Relaxed crystal structures

NaLaI4 (P2/m), relaxed in HSE06+D3:
{"group": "P2/m", "cell": {"a": 6.759, "b": 4.571, "c": 7.655, "beta": 91.39}, "sites": [["Na", "1a", 0, 0, 0], ["La", "1f", 0, 0.5, 0.5], ["I", "2m", 0.2702, 0, 0.6678], ["I", "2n", 0.2583, 0.5, 0.1707]]}

AgBiI4 (P2/m), relaxed in HSE06+D3:
{"group": "P2/m", "cell": {"a": 6.686, "b": 4.286, "c": 7.405, "beta": 91.35}, "sites": [["Ag", "1a", 0, 0, 0], ["Bi", "1f", 0, 0.5, 0.5], ["I", "2m", 0.2753, 0, 0.6689], ["I", "2n", 0.2575, 0.5, 0.1658]]}

AgAuI4 (P21/c), relaxed in HSE06+D3:
{"group": "P2_1/a", "cell": {"a": 14.546, "b": 4.347, "c": 7.112, "beta": 122.39}, "sites": [["Au", "2a", 0, 0, 0], ["Ag", "2d", 0, 0.5, 0.5], ["I", "4e", 0.8532, 0.3468, 0.0106], ["I", "4e", 0.125, 0.0278, 0.4377]]}

PdPtI4 (R32), relaxed in HSE06+D3:
{"group": "R32", "cell": {"a": 15.184, "c": 9.306}, "sites": [["Pd", "9e", 0.2502, 0, 0.5], ["Pt", "9e", 0.7504, 0, 0.5], ["I", "9d", 0.257, 0, 0], ["I", "9d", 0.7415, 0, 0], ["I", "18f", 0.1717, 0.0862, 0.3436]]}

PdPtI4 (R-3), relaxed in HSE06+D3:
{"group": "R-3", "cell": {"a": 14.03, "c": 9.782}, "sites": [["Pd", "9e", 0.5, 0, 0], ["Pt", "9d", 0.5, 0, 0.5], ["I", "18f", 0.2587, 0.0434, 0.3838], ["I", "18f", 0.1522, 0.1755, 0.1703]]}

LiGaI4 (P21/c), relaxed in HSE06+D3:
{"group": "P2_1/c", "cell": {"a": 7.904, "b": 7.157, "c": 14.34, "beta": 92.61}, "sites": [["Li", "4e", 0.1441, 0.9909, 0.3768], ["Ga", "4e", 0.7016, 0.3253, 0.9018], ["I", "4e", 0.6847, 0.1671, 0.0593], ["I", "4e", 0.8129, 0.6584, 0.9342], ["I", "4e", 0.94, 0.167, 0.8136], ["I", "4e", 0.4281, 0.3174, 0.8034]]}

PdPtI4 (C2221), relaxed in HSE06+D3:
{"group": "C222_1", "cell": {"a": 7.244, "b": 7.277, "c": 13.905}, "sites": [["Pd", "4a", 0.1974, 0, 0], ["Pt", "4b", 0, 0.3037, 0.25], ["I", "8c", 0.1852, 0.3126, 0.0898], ["I", "8c", 0.1879, 0.8113, 0.1602]]}

PdPtI4 (P21), relaxed in HSE06+D3:
{"group": "P2_1", "cell": {"a": 6.471, "b": 8.52, "c": 6.787, "beta": 102.29}, "sites": [["Pd", "2a", 0.243, 0.128, 0.7422], ["Pt", "2a", 0.7547, 0.8769, 0.7568], ["I", "2a", -0.0166, 0.0872, 0.981], ["I", "2a", 0.0126, 0.9186, 0.5178], ["I", "2a", 0.4715, 0.337, 0.9734], ["I", "2a", 0.5275, 0.6683, 0.5271]]}

PdPtI4 (C2/c), relaxed in HSE06+D3:
{"group": "I2/a", "cell": {"a": 7.271, "b": 13.76, "c": 7.24, "beta": 88.78}, "sites": [["Pd", "4a", 0, 0, 0], ["Pt", "4d", 0.25, 0.25, 0.25], ["I", "8f", 0.0763, 0.0872, 0.3057], ["I", "8f", 0.9427, 0.1622, 0.8216]]}
